Relaxed structures from a DFT study of an adatom of Bi on free-standing monolayer 2H-WSe2

They can include metastable forms and reference structures, such as a clean host or a free molecule. Learned potentials proposed many of the starting structures, and made any amorphous part.

A slab (BiSe72W36, charge -1, net moment 4 μB), relaxed in r2SCAN+rVV10:
109
Lattice="19.7951 0 0 -9.8975 17.143 0 0 0 19" pbc="T T F"
Se 0.002 1.904 6.264
Se 3.3 1.904 6.264
Se 6.599 1.904 6.262
Se 9.899 1.904 6.261
Se 13.198 1.905 6.261
Se 16.498 1.904 6.262
Se -1.648 4.762 6.263
Se 1.651 4.761 6.264
Se 4.95 4.762 6.263
Se 8.248 4.761 6.262
Se 11.549 4.761 6.261
Se 14.849 4.761 6.262
Se -3.298 7.619 6.264
Se 0.002 7.619 6.264
Se 3.3 7.619 6.264
Se 6.6 7.619 6.264
Se 9.898 7.618 6.261
Se 13.199 7.618 6.261
Se -4.948 10.477 6.265
Se -1.649 10.476 6.264
Se 1.651 10.475 6.263
Se 4.951 10.476 6.264
Se 8.25 10.477 6.265
Se 11.549 10.476 6.265
Se -6.598 13.333 6.265
Se -3.296 13.331 6.262
Se 0.002 13.332 6.262
Se 3.3 13.332 6.262
Se 6.598 13.331 6.261
Se 9.9 13.333 6.265
Se -8.246 16.188 6.265
Se -4.947 16.192 6.262
Se -1.648 16.19 6.261
Se 1.651 16.189 6.261
Se 4.951 16.19 6.261
Se 8.249 16.192 6.262
W 0.002 -0.002 7.926
W 3.301 -0.002 7.926
W 6.6 0 7.924
W 9.899 -0.001 7.923
W 13.198 -0.001 7.923
W 16.497 0 7.924
W -1.648 2.857 7.925
W 1.651 2.856 7.926
W 4.951 2.857 7.925
W 8.249 2.857 7.924
W 11.549 2.856 7.923
W 14.848 2.856 7.924
W -3.298 5.714 7.925
W 0.001 5.714 7.926
W 3.301 5.714 7.926
W 6.6 5.713 7.925
W 9.898 5.713 7.924
W 13.199 5.713 7.924
W -4.948 8.571 7.926
W -1.648 8.571 7.926
W 1.651 8.571 7.926
W 4.95 8.571 7.926
W 8.25 8.571 7.926
W 11.549 8.566 7.922
W -6.597 11.428 7.928
W -3.298 11.429 7.926
W 0.001 11.428 7.925
W 3.301 11.428 7.925
W 6.601 11.429 7.926
W 9.899 11.428 7.928
W -8.246 14.285 7.929
W -4.944 14.287 7.922
W -1.647 14.285 7.924
W 1.651 14.285 7.924
W 4.95 14.286 7.924
W 8.246 14.287 7.922
Se 0.001 1.904 9.588
Se 3.301 1.904 9.588
Se 6.601 1.904 9.587
Se 9.9 1.904 9.586
Se 13.197 1.904 9.586
Se 16.497 1.904 9.587
Se -1.649 4.761 9.588
Se 1.651 4.761 9.588
Se 4.951 4.761 9.588
Se 8.249 4.761 9.587
Se 11.549 4.76 9.586
Se 14.848 4.761 9.587
Se -3.298 7.618 9.588
Se 0.002 7.619 9.588
Se 3.3 7.619 9.588
Se 6.6 7.618 9.588
Se 9.9 7.617 9.587
Se 13.197 7.617 9.587
Se -4.947 10.476 9.591
Se -1.648 10.476 9.588
Se 1.651 10.476 9.588
Se 4.951 10.476 9.588
Se 8.249 10.476 9.591
Se 11.548 10.47 9.586
Se -6.593 13.335 9.587
Se -3.296 13.334 9.587
Se 0.002 13.334 9.587
Se 3.3 13.334 9.587
Se 6.598 13.334 9.587
Se 9.895 13.335 9.586
Se -8.247 16.19 9.591
Se -4.945 16.191 9.587
Se -1.648 16.191 9.586
Se 1.651 16.19 9.586
Se 4.95 16.191 9.586
Se 8.247 16.191 9.587
Bi 11.543 12.375 12.739

A slab (BiSe72W36, charge -1, net moment 2 μB), relaxed in HSE06:
109
Lattice="19.7233 0 0 -9.8616 17.0809 0 0 0 19" pbc="T T F"
Se 0.003 1.891 6.362
Se 3.285 1.891 6.362
Se 6.572 1.898 6.355
Se 9.861 1.898 6.352
Se 13.149 1.898 6.352
Se 16.439 1.898 6.355
Se -1.643 4.745 6.359
Se 1.644 4.744 6.359
Se 4.93 4.745 6.359
Se 8.217 4.746 6.355
Se 11.505 4.746 6.355
Se 14.794 4.747 6.355
Se -3.292 7.597 6.362
Se 0 7.592 6.359
Se 3.288 7.591 6.359
Se 6.579 7.597 6.362
Se 9.865 7.595 6.357
Se 13.146 7.596 6.357
Se -4.943 10.445 6.373
Se -1.651 10.439 6.362
Se 1.644 10.437 6.359
Se 4.938 10.439 6.362
Se 8.23 10.445 6.372
Se 11.505 10.456 6.363
Se -6.59 13.276 6.363
Se -3.293 13.286 6.357
Se -0.001 13.283 6.355
Se 3.288 13.283 6.355
Se 6.58 13.286 6.357
Se 9.877 13.276 6.363
Se -8.218 16.118 6.373
Se -4.933 16.127 6.357
Se -1.645 16.131 6.355
Se 1.644 16.131 6.352
Se 4.932 16.131 6.355
Se 8.22 16.127 6.357
W 6.575 0 8.016
W 9.862 0 8.013
W 13.148 0 8.013
W 16.436 0 8.016
W -1.643 2.846 8.019
W 1.644 2.847 8.022
W 4.93 2.846 8.019
W 8.218 2.846 8.015
W 11.505 2.846 8.013
W 14.792 2.846 8.015
W -3.287 5.695 8.019
W 0.001 5.694 8.02
W 3.287 5.694 8.02
W 6.575 5.695 8.019
W 9.861 5.693 8.015
W 13.149 5.693 8.015
W -1.643 8.54 8.022
W 1.644 8.54 8.02
W 4.93 8.54 8.022
W 8.226 8.54 8.024
W 14.785 8.54 8.024
W 11.505 8.552 8.011
W -3.291 11.394 8.024
W -0.001 11.387 8.019
W 3.289 11.387 8.019
W 6.578 11.394 8.024
W 9.876 11.395 8.047
W 13.135 11.395 8.047
W -4.941 14.228 8.012
W -1.643 14.234 8.016
W 1.644 14.234 8.015
W 4.931 14.234 8.016
W 8.228 14.228 8.012
W 11.505 14.218 8.047
W -6.57 17.074 8.024
W 9.858 17.074 8.024
Se -0.001 1.894 9.681
Se 3.288 1.894 9.681
Se 6.575 1.896 9.678
Se 9.863 1.897 9.676
Se 13.148 1.897 9.676
Se 16.436 1.896 9.678
Se -1.645 4.744 9.679
Se 1.644 4.745 9.683
Se 4.932 4.744 9.679
Se 8.22 4.745 9.678
Se 11.505 4.744 9.674
Se 14.791 4.745 9.678
Se -3.291 7.592 9.681
Se 0.001 7.591 9.683
Se 3.287 7.591 9.683
Se 6.578 7.592 9.681
Se 9.871 7.592 9.682
Se 13.14 7.592 9.682
Se -4.929 10.437 9.693
Se -1.646 10.441 9.681
Se 1.644 10.439 9.679
Se 4.933 10.441 9.681
Se 8.217 10.437 9.692
Se 11.505 10.455 9.728
Se -6.589 13.277 9.728
Se -3.292 13.292 9.682
Se -0.001 13.286 9.678
Se 3.288 13.286 9.678
Se 6.579 13.292 9.682
Se 9.876 13.277 9.728
Se -8.218 16.133 9.693
Se -4.926 16.124 9.682
Se -1.643 16.132 9.675
Se 1.644 16.133 9.676
Se 4.93 16.132 9.674
Se 8.214 16.124 9.682
Bi 11.504 12.338 12.648

A slab (BiSe72W36, charge -1), relaxed in HSE06:
109
Lattice="19.7233 0 0 -9.8616 17.0809 0 0 0 19" pbc="T T F"
Se 0.001 1.894 6.589
Se 3.287 1.901 6.582
Se 6.574 1.899 6.583
Se 9.862 1.898 6.585
Se 13.151 1.899 6.583
Se 16.438 1.901 6.582
Se -1.642 4.746 6.589
Se 1.643 4.746 6.589
Se 4.929 4.746 6.588
Se 8.217 4.745 6.583
Se 11.507 4.745 6.583
Se 14.795 4.746 6.588
Se -3.286 7.592 6.589
Se 0 7.592 6.593
Se 3.286 7.592 6.589
Se 6.572 7.591 6.582
Se 9.862 7.596 6.582
Se 13.152 7.591 6.582
Se -4.934 10.44 6.59
Se -1.643 10.437 6.589
Se 1.644 10.437 6.588
Se 4.934 10.44 6.589
Se 8.208 10.431 6.553
Se 11.516 10.431 6.554
Se -6.563 13.28 6.554
Se -3.285 13.283 6.582
Se 0 13.283 6.588
Se 3.285 13.283 6.582
Se 6.563 13.279 6.553
Se 9.862 13.285 6.582
Se -8.217 16.145 6.554
Se -4.935 16.13 6.583
Se -1.643 16.131 6.583
Se 1.644 16.131 6.583
Se 4.936 16.13 6.582
Se 8.218 16.145 6.553
W 3.274 -0.001 8.237
W 6.574 0 8.242
W 9.862 -0.001 8.245
W 13.15 0 8.242
W 16.45 -0.001 8.236
W 1.647 2.846 8.247
W 4.931 2.845 8.246
W 8.217 2.847 8.245
W 11.507 2.847 8.244
W 14.794 2.845 8.245
W 18.077 2.846 8.246
W -3.285 5.695 8.25
W 3.286 5.695 8.25
W 6.576 5.695 8.246
W 9.862 5.694 8.242
W 13.148 5.695 8.246
W 4.933 8.538 8.246
W 14.791 8.538 8.246
W 8.213 8.552 8.237
W 11.511 8.552 8.237
W 9.862 11.347 8.211
W -3.286 11.39 8.247
W 0 11.385 8.25
W 3.286 11.39 8.246
W 6.595 11.399 8.235
W 13.129 11.399 8.236
W -4.938 14.223 8.237
W -1.645 14.235 8.246
W 1.646 14.234 8.245
W 4.939 14.223 8.236
W -8.184 14.254 8.211
W 8.184 14.254 8.211
W 9.862 17.058 8.236
W 0 5.692 8.252
W -1.645 8.541 8.252
W 1.645 8.541 8.252
Se 0 1.88 9.899
Se 3.286 1.89 9.906
Se 6.574 1.895 9.906
Se 9.862 1.898 9.905
Se 13.15 1.895 9.905
Se 16.439 1.89 9.905
Se -1.643 4.741 9.912
Se 1.644 4.741 9.912
Se 4.933 4.744 9.907
Se 8.22 4.747 9.905
Se 11.504 4.747 9.905
Se 14.791 4.744 9.907
Se -3.29 7.594 9.912
Se 0 7.592 9.912
Se 3.291 7.594 9.911
Se 6.581 7.597 9.905
Se 9.862 7.602 9.896
Se 13.143 7.597 9.905
Se -4.946 10.448 9.899
Se -1.647 10.44 9.912
Se 1.647 10.44 9.911
Se 4.947 10.447 9.898
Se 8.236 10.453 9.909
Se 11.488 10.453 9.909
Se -6.596 13.293 9.909
Se -3.295 13.288 9.905
Se 0 13.287 9.907
Se 3.296 13.288 9.905
Se 6.597 13.293 9.909
Se 9.861 13.285 9.875
Se -8.222 16.109 9.909
Se -4.939 16.127 9.896
Se -1.646 16.132 9.905
Se 1.647 16.132 9.905
Se 4.94 16.127 9.896
Se 8.223 16.109 9.909
Bi 9.858 13.285 12.447

A slab (BiSe72W36, charge -2, net moment 1 μB), relaxed in r2SCAN+rVV10:
109
Lattice="19.7951 0 0 -9.8975 17.143 0 0 0 19" pbc="T T F"
Bi 17.466 0.69 5.71
Se 16.497 1.901 9.933
Se 4.95 16.193 9.949
Se 8.244 16.195 9.939
Se -0.002 1.907 9.957
Se 3.3 1.905 9.951
Se 6.599 1.907 9.968
Se 9.897 1.904 9.954
Se 13.197 1.909 9.965
Se -1.65 4.766 9.956
Se 1.648 4.763 9.957
Se 4.949 4.763 9.963
Se 8.245 4.764 9.961
Se 11.545 4.763 9.96
Se 14.842 4.765 9.957
Se -3.299 7.622 9.966
Se 0 7.619 9.955
Se 3.299 7.622 9.968
Se 6.598 7.618 9.956
Se 9.897 7.621 9.968
Se 13.196 7.619 9.956
Se -4.948 10.478 9.963
Se -1.652 10.479 9.96
Se 1.649 10.477 9.962
Se 4.947 10.477 9.959
Se 8.248 10.476 9.961
Se 11.545 10.477 9.961
Se -6.598 13.336 9.966
Se -3.299 13.332 9.956
Se 0 13.335 9.966
Se 3.299 13.333 9.954
Se 6.601 13.336 9.965
Se 9.898 13.331 9.951
Se -8.247 16.19 9.956
Se -4.951 16.192 9.96
Se -1.65 16.191 9.962
Se 1.647 16.192 9.958
W 3.298 0.008 11.617
W 9.898 0.006 11.62
W 16.498 0.008 11.607
W 1.665 2.86 11.617
W 4.935 2.857 11.62
W 8.262 2.86 11.622
W 11.53 2.86 11.62
W 14.872 2.856 11.614
W 18.123 2.854 11.609
W 0.001 5.718 11.617
W 3.295 5.708 11.621
W 6.599 5.72 11.622
W 9.895 5.707 11.622
W 13.193 5.719 11.62
W 16.492 5.707 11.618
W -1.637 8.576 11.621
W 1.637 8.573 11.621
W 4.962 8.575 11.622
W 8.235 8.572 11.622
W 11.559 8.574 11.622
W 14.834 8.572 11.621
W -3.298 11.435 11.622
W -0.002 11.422 11.622
W 3.299 11.434 11.62
W 6.595 11.419 11.62
W 9.896 11.434 11.62
W 13.193 11.423 11.621
W -4.935 14.289 11.621
W -1.661 14.286 11.621
W 1.662 14.289 11.619
W 4.938 14.293 11.615
W 8.265 14.3 11.615
W 11.532 14.286 11.618
W -3.302 17.135 11.621
W 3.301 17.134 11.615
W 9.886 17.132 11.608
Se -0.005 1.905 13.265
Se 3.297 1.904 13.287
Se 6.598 1.906 13.276
Se 9.898 1.903 13.289
Se 13.202 1.909 13.268
Se 16.499 1.898 13.285
Se -1.651 4.758 13.275
Se 1.646 4.76 13.282
Se 4.948 4.762 13.282
Se 8.245 4.763 13.285
Se 11.547 4.762 13.283
Se 14.845 4.759 13.279
Se -3.299 7.619 13.275
Se -0.001 7.616 13.287
Se 3.299 7.621 13.277
Se 6.598 7.619 13.29
Se 9.897 7.621 13.278
Se 13.197 7.617 13.289
Se -4.949 10.477 13.282
Se -1.651 10.478 13.285
Se 1.65 10.478 13.283
Se 4.947 10.479 13.284
Se 8.247 10.479 13.282
Se 11.544 10.478 13.284
Se -6.6 13.338 13.275
Se -3.299 13.333 13.289
Se 0.002 13.336 13.277
Se 3.302 13.336 13.285
Se 6.601 13.34 13.269
Se 9.895 13.336 13.285
Se -8.254 16.194 13.275
Se -4.954 16.193 13.282
Se -1.649 16.192 13.282
Se 1.652 16.193 13.281
Se 4.954 16.196 13.276
Se 8.242 16.198 13.28

A slab (BiSe72W36, charge -2, net moment 3 μB), relaxed in r2SCAN+rVV10:
109
Lattice="19.7951 0 0 -9.8975 17.143 0 0 0 19" pbc="T T F"
Bi 18.714 0.614 5.715
Se -0.009 1.9 9.934
Se -8.257 16.191 9.947
Se 8.243 16.194 9.935
Se 3.289 1.907 9.963
Se 6.591 1.903 9.954
Se 9.888 1.905 9.965
Se 13.189 1.904 9.952
Se 16.49 1.904 9.954
Se -1.657 4.764 9.953
Se 1.644 4.764 9.953
Se 4.942 4.762 9.959
Se 8.242 4.763 9.957
Se 11.538 4.762 9.96
Se 14.839 4.762 9.953
Se -3.307 7.618 9.955
Se -0.009 7.621 9.964
Se 3.292 7.618 9.956
Se 6.591 7.619 9.965
Se 9.889 7.617 9.956
Se 13.187 7.62 9.965
Se -4.957 10.476 9.96
Se -1.656 10.478 9.957
Se 1.641 10.477 9.961
Se 4.942 10.476 9.958
Se 8.24 10.475 9.959
Se 11.541 10.476 9.955
Se -6.606 13.332 9.954
Se -3.307 13.333 9.963
Se -0.009 13.331 9.956
Se 3.29 13.334 9.964
Se 6.59 13.33 9.951
Se 9.886 13.334 9.962
Se -4.955 16.191 9.955
Se -1.658 16.19 9.96
Se 1.642 16.191 9.956
Se 4.939 16.189 9.954
W 6.589 0.003 11.618
W 13.188 0.003 11.615
W 19.783 0.003 11.605
W -1.64 2.853 11.606
W 1.618 2.859 11.612
W 4.953 2.859 11.617
W 8.229 2.862 11.619
W 11.55 2.856 11.618
W 14.828 2.861 11.615
W -0.003 5.706 11.615
W 3.292 5.715 11.617
W 6.594 5.706 11.619
W 9.888 5.716 11.619
W 13.194 5.706 11.618
W 16.486 5.715 11.615
W -4.947 8.572 11.618
W -1.668 8.577 11.618
W 1.651 8.571 11.619
W 4.932 8.575 11.62
W 8.25 8.572 11.619
W 11.528 8.577 11.619
W -3.304 11.421 11.619
W -0.01 11.431 11.619
W 3.295 11.422 11.619
W 6.591 11.43 11.618
W 9.893 11.418 11.617
W 13.187 11.43 11.618
W -8.247 14.292 11.612
W -4.966 14.29 11.617
W -1.649 14.286 11.619
W 1.63 14.29 11.618
W 4.951 14.285 11.615
W 8.225 14.303 11.612
W -6.608 17.133 11.613
W -0.005 17.135 11.619
W 6.602 17.13 11.606
Se -0.012 1.897 13.28
Se 3.285 1.907 13.266
Se 6.589 1.903 13.284
Se 9.889 1.905 13.274
Se 13.192 1.903 13.281
Se 16.492 1.902 13.263
Se -1.657 4.757 13.272
Se 1.642 4.759 13.278
Se 4.94 4.76 13.28
Se 8.242 4.762 13.284
Se 11.54 4.761 13.279
Se 14.842 4.76 13.28
Se -3.307 7.615 13.282
Se -0.01 7.617 13.273
Se 3.291 7.616 13.283
Se 6.591 7.619 13.276
Se 9.89 7.617 13.285
Se 13.188 7.619 13.274
Se -4.958 10.476 13.28
Se -1.656 10.477 13.284
Se 1.641 10.476 13.28
Se 4.943 10.477 13.282
Se 8.241 10.477 13.28
Se 11.54 10.478 13.283
Se -6.609 13.335 13.28
Se -3.309 13.334 13.276
Se -0.008 13.332 13.285
Se 3.292 13.336 13.274
Se 6.593 13.335 13.28
Se 9.885 13.338 13.266
Se -8.262 16.194 13.274
Se -4.959 16.192 13.279
Se -1.658 16.191 13.28
Se 1.645 16.192 13.281
Se 4.946 16.192 13.272
Se 8.245 16.197 13.279

A slab (BiSe72W36, charge -2, net moment 1 μB), relaxed in HSE06:
109
Lattice="19.7233 0 0 -9.8616 17.0809 0 0 0 19" pbc="T T F"
Se 6.572 1.897 6.249
Se 9.861 1.897 6.245
Se 13.15 1.898 6.245
Se 16.438 1.897 6.248
Se 8.218 4.747 6.248
Se 11.505 4.748 6.25
Se 14.793 4.746 6.248
Se -0.002 13.283 6.249
Se 3.29 13.284 6.249
Se -1.645 16.131 6.25
Se 1.643 16.131 6.245
Se 0.003 1.89 6.255
Se 3.285 1.89 6.254
Se -1.643 4.745 6.253
Se 1.643 4.743 6.251
Se 4.931 4.744 6.253
Se -3.293 7.598 6.256
Se -0.001 7.592 6.251
Se 3.289 7.592 6.252
Se 6.58 7.598 6.254
Se 9.866 7.597 6.252
Se 13.145 7.598 6.252
Se -4.944 10.445 6.269
Se -1.651 10.44 6.255
Se 1.643 10.438 6.253
Se 4.939 10.439 6.255
Se 8.232 10.446 6.27
Se 11.505 10.455 6.261
Se -6.588 13.277 6.261
Se -3.295 13.286 6.253
Se 6.582 13.285 6.252
Se 9.876 13.276 6.262
Se -8.218 16.116 6.269
Se -4.934 16.124 6.253
Se 4.934 16.13 6.25
Se 8.222 16.125 6.252
W 6.573 0 7.907
W 9.864 0.001 7.904
W 13.147 0.001 7.904
W 16.44 0.001 7.907
W 1.645 2.846 7.911
W 4.93 2.843 7.908
W 8.219 2.846 7.905
W 11.505 2.844 7.904
W 14.793 2.847 7.905
W 18.079 2.843 7.908
W 0.002 5.695 7.909
W 3.285 5.694 7.909
W 6.577 5.696 7.908
W 9.86 5.696 7.907
W 13.151 5.696 7.907
W 16.433 5.694 7.908
W -1.643 8.541 7.912
W 1.643 8.538 7.909
W 4.932 8.541 7.911
W 8.226 8.538 7.916
W 14.784 8.539 7.916
W 11.505 8.551 7.908
W -3.289 11.393 7.916
W -0.003 11.388 7.909
W 3.291 11.387 7.909
W 6.576 11.394 7.916
W 9.877 11.396 7.94
W 13.135 11.396 7.94
W -4.942 14.227 7.909
W -1.644 14.232 7.907
W 1.644 14.234 7.905
W 4.933 14.231 7.907
W 8.227 14.228 7.909
W 11.506 14.217 7.94
W -6.57 17.076 7.916
W 9.857 17.074 7.916
Se -0.001 1.895 9.569
Se 3.289 1.896 9.57
Se 6.575 1.897 9.565
Se 9.863 1.897 9.563
Se 13.149 1.897 9.563
Se 16.435 1.897 9.566
Se -1.644 4.744 9.565
Se 1.643 4.745 9.569
Se 4.932 4.743 9.565
Se 8.22 4.744 9.565
Se 11.505 4.744 9.561
Se 14.791 4.744 9.566
Se -3.29 7.592 9.569
Se 0.001 7.59 9.569
Se 3.288 7.591 9.569
Se 6.577 7.592 9.57
Se 9.869 7.591 9.573
Se 13.142 7.591 9.573
Se -4.929 10.436 9.582
Se -1.645 10.44 9.57
Se 1.643 10.44 9.565
Se 4.933 10.439 9.57
Se 8.217 10.437 9.581
Se 11.505 10.448 9.616
Se -6.583 13.28 9.617
Se -3.291 13.291 9.572
Se 0 13.286 9.566
Se 3.288 13.286 9.565
Se 6.578 13.291 9.573
Se 9.871 13.28 9.615
Se -8.219 16.134 9.582
Se -4.927 16.125 9.572
Se -1.642 16.133 9.562
Se 1.643 16.133 9.563
Se 4.931 16.132 9.561
Se 8.215 16.125 9.573
Bi 11.511 12.338 12.755

A slab (BiSe72W36, charge +1, net moment 2 μB), relaxed in HSE06:
109
Lattice="19.7233 0 0 -9.8616 17.0809 0 0 0 19" pbc="T T F"
Se 0 1.912 6.529
Se 3.29 1.916 6.523
Se 6.576 1.915 6.52
Se 9.862 1.915 6.519
Se 13.148 1.915 6.52
Se 16.433 1.917 6.524
Se -1.644 4.761 6.521
Se 1.644 4.761 6.521
Se 4.931 4.762 6.521
Se 8.219 4.761 6.52
Se 11.505 4.761 6.52
Se 14.792 4.762 6.521
Se -3.288 7.609 6.522
Se 0 7.609 6.521
Se 3.288 7.609 6.522
Se 6.574 7.606 6.524
Se 9.862 7.607 6.529
Se 13.149 7.606 6.524
Se 8.215 10.448 6.528
Se 11.508 10.448 6.528
Se -4.933 10.457 6.531
Se -1.644 10.456 6.522
Se 1.644 10.456 6.522
Se 4.934 10.457 6.531
Se -6.566 13.303 6.527
Se -3.285 13.303 6.524
Se 0 13.303 6.522
Se 3.285 13.303 6.524
Se 6.566 13.303 6.527
Se -4.929 16.149 6.528
Se -1.643 16.15 6.52
Se 1.643 16.15 6.52
Se 4.929 16.149 6.528
Se -8.213 16.156 6.526
Se 8.213 16.156 6.526
Se 9.862 13.301 6.573
W 0 0.013 8.194
W 3.29 0.024 8.191
W 6.578 0.019 8.185
W 9.862 0.018 8.182
W 13.145 0.019 8.185
W 16.433 0.024 8.191
W -1.647 2.865 8.186
W 1.647 2.865 8.186
W 4.934 2.865 8.184
W 8.219 2.864 8.182
W 11.505 2.864 8.182
W 14.789 2.865 8.184
W -3.287 5.711 8.183
W 0 5.71 8.183
W 3.287 5.711 8.183
W 6.575 5.708 8.184
W 9.862 5.706 8.185
W 13.148 5.708 8.184
W -4.931 8.554 8.187
W -1.644 8.558 8.183
W 1.644 8.558 8.183
W 4.931 8.554 8.187
W 8.214 8.552 8.192
W 11.51 8.552 8.192
W -6.578 11.407 8.196
W -3.285 11.406 8.187
W 0 11.404 8.184
W 3.285 11.406 8.187
W 6.579 11.407 8.195
W 9.862 11.357 8.198
W -4.924 14.25 8.192
W -8.177 14.274 8.196
W -1.642 14.253 8.185
W 1.642 14.253 8.184
W 4.924 14.25 8.192
W 8.177 14.275 8.196
Se 0 1.922 9.848
Se 3.293 1.925 9.85
Se 6.578 1.917 9.846
Se 9.862 1.915 9.844
Se 13.145 1.917 9.846
Se 16.431 1.925 9.85
Se -1.644 4.765 9.846
Se 1.644 4.765 9.846
Se 4.931 4.762 9.846
Se 8.218 4.758 9.847
Se 11.505 4.758 9.847
Se 14.792 4.762 9.846
Se -3.285 7.607 9.847
Se 0 7.608 9.845
Se 3.285 7.607 9.847
Se -4.925 10.452 9.849
Se -1.641 10.454 9.847
Se 1.641 10.454 9.847
Se 4.925 10.452 9.849
Se 0 13.302 9.846
Se 9.862 13.303 9.775
Se -4.922 16.155 9.85
Se -1.64 16.151 9.847
Se 1.64 16.151 9.847
Se 6.569 7.599 9.851
Se 9.862 7.598 9.85
Se 13.154 7.599 9.851
Se 8.206 10.437 9.862
Se 11.517 10.437 9.862
Se -6.553 13.301 9.861
Se -3.276 13.302 9.851
Se 3.276 13.302 9.851
Se 6.553 13.302 9.861
Se -8.208 16.168 9.86
Se 4.922 16.155 9.85
Se 8.208 16.168 9.86
Bi 9.861 13.324 12.481

A slab (BiSe72W36, net moment 3 μB), relaxed in HSE06:
109
Lattice="19.7233 0 0 -9.8616 17.0809 0 0 0 19" pbc="T T F"
Se 0 1.897 6.086
Se 3.287 1.897 6.086
Se 6.574 1.898 6.084
Se 9.862 1.898 6.084
Se 13.149 1.898 6.084
Se 16.436 1.898 6.084
Se -1.643 4.745 6.085
Se 1.644 4.744 6.085
Se 4.931 4.745 6.085
Se 8.218 4.745 6.084
Se 11.505 4.745 6.084
Se 14.793 4.745 6.084
Se -3.288 7.592 6.086
Se 0 7.591 6.085
Se 3.287 7.591 6.085
Se 6.575 7.592 6.086
Se 9.861 7.592 6.085
Se 13.149 7.592 6.085
Se -4.933 10.439 6.088
Se -1.644 10.438 6.086
Se 1.644 10.438 6.085
Se 4.932 10.438 6.086
Se 8.22 10.439 6.088
Se 11.505 10.439 6.088
Se -6.576 13.284 6.088
Se -3.287 13.285 6.085
Se 0 13.285 6.084
Se 3.287 13.285 6.084
Se 6.575 13.285 6.085
Se 9.863 13.284 6.088
Se -8.218 16.13 6.088
Se -4.931 16.132 6.085
Se -1.644 16.132 6.084
Se 1.644 16.132 6.084
Se 4.931 16.132 6.084
Se 8.219 16.132 6.085
W 0 -0.001 7.748
W 3.287 -0.001 7.748
W 6.574 0 7.746
W 9.862 0 7.745
W 13.149 0 7.745
W 16.436 0 7.746
W -1.644 2.847 7.746
W 1.644 2.847 7.747
W 4.931 2.847 7.746
W 8.218 2.847 7.745
W 11.505 2.847 7.745
W 14.793 2.847 7.746
W -3.287 5.693 7.746
W 0 5.693 7.747
W 3.287 5.693 7.747
W 6.575 5.693 7.746
W 9.861 5.693 7.746
W 13.149 5.693 7.746
W -4.931 8.54 7.748
W -1.644 8.54 7.747
W 1.644 8.54 7.746
W 4.931 8.54 7.747
W 8.218 8.54 7.748
W 11.505 8.539 7.746
W -3.288 11.387 7.748
W 0 11.387 7.746
W 3.287 11.387 7.746
W 6.575 11.387 7.748
W -4.929 14.235 7.746
W -1.643 14.234 7.746
W 1.644 14.234 7.745
W 4.93 14.234 7.746
W 8.216 14.235 7.746
W -6.575 11.387 7.751
W 9.862 11.387 7.752
W -8.218 14.233 7.752
Se 0 1.898 9.408
Se 3.288 1.898 9.408
Se 6.575 1.898 9.407
Se 9.862 1.898 9.407
Se 13.149 1.898 9.407
Se 16.436 1.898 9.408
Se -1.644 4.744 9.408
Se 1.644 4.745 9.408
Se 4.931 4.744 9.408
Se 8.218 4.744 9.407
Se 11.505 4.744 9.407
Se 14.792 4.744 9.407
Se -3.287 7.591 9.408
Se 0 7.591 9.408
Se 3.287 7.591 9.408
Se 6.574 7.591 9.408
Se 9.862 7.59 9.408
Se 13.149 7.59 9.408
Se -4.93 10.438 9.411
Se -1.643 10.438 9.408
Se 1.644 10.438 9.408
Se 4.93 10.438 9.408
Se 8.217 10.437 9.411
Se 11.505 10.435 9.411
Se -6.572 13.286 9.411
Se -3.286 13.286 9.408
Se 0.001 13.285 9.407
Se 3.287 13.285 9.407
Se 6.573 13.286 9.408
Se 9.859 13.286 9.411
Se -8.218 16.133 9.411
Se -4.929 16.132 9.408
Se -1.643 16.132 9.407
Se 1.644 16.132 9.407
Se 4.93 16.132 9.407
Se 8.217 16.132 9.408
Bi 11.512 12.346 12.916
